Relaxed crystal structures

HgSc2O4 (Fd-3m), relaxed in PBE:
{"group": "Fd-3m", "origin": 2, "cell": {"a": 9.15}, "sites": [["Hg", "8a", 0.125, 0.125, 0.125], ["Sc", "16d", 0.5, 0.5, 0.5], ["O", "32e", 0.2681, 0.2681, 0.2681]]}

Y2HgO4 (Fd-3m), relaxed in PBE:
{"group": "Fd-3m", "origin": 2, "cell": {"a": 9.681}, "sites": [["Hg", "8a", 0.125, 0.125, 0.125], ["Y", "16d", 0.5, 0.5, 0.5], ["O", "32e", 0.265, 0.265, 0.265]]}

Y2CdO4 (Fd-3m), relaxed in PBE:
{"group": "Fd-3m", "origin": 2, "cell": {"a": 9.594}, "sites": [["Cd", "8a", 0.125, 0.125, 0.125], ["Y", "16d", 0.5, 0.5, 0.5], ["O", "32e", 0.2625, 0.2625, 0.2625]]}

CaY2Se4 (Fd-3m), relaxed in PBE:
{"group": "Fd-3m", "origin": 2, "cell": {"a": 12.018}, "sites": [["Ca", "8a", 0.125, 0.125, 0.125], ["Y", "16d", 0.5, 0.5, 0.5], ["Se", "32e", 0.2606, 0.2606, 0.2606]]}

Sm2MgS4 (Fd-3m), relaxed in PBE:
{"group": "Fd-3m", "origin": 2, "cell": {"a": 11.372}, "sites": [["Mg", "8a", 0.125, 0.125, 0.125], ["Sm", "16d", 0.5, 0.5, 0.5], ["S", "32e", 0.2534, 0.2534, 0.2534]]}

HgAl2O4 (Fd-3m), relaxed in PBE:
{"group": "Fd-3m", "origin": 2, "cell": {"a": 8.553}, "sites": [["Hg", "8a", 0.125, 0.125, 0.125], ["Al", "16d", 0.5, 0.5, 0.5], ["O", "32e", 0.2723, 0.2723, 0.2723]]}

SrIn2O4 (Fd-3m), relaxed in PBE:
{"group": "Fd-3m", "origin": 2, "cell": {"a": 9.572}, "sites": [["Sr", "8a", 0.125, 0.125, 0.125], ["In", "16d", 0.5, 0.5, 0.5], ["O", "32e", 0.2675, 0.2675, 0.2675]]}

BaIn2O4 (Fd-3m), relaxed in PBE:
{"group": "Fd-3m", "origin": 2, "cell": {"a": 9.759}, "sites": [["Ba", "8a", 0.125, 0.125, 0.125], ["In", "16d", 0.5, 0.5, 0.5], ["O", "32e", 0.271, 0.271, 0.271]]}
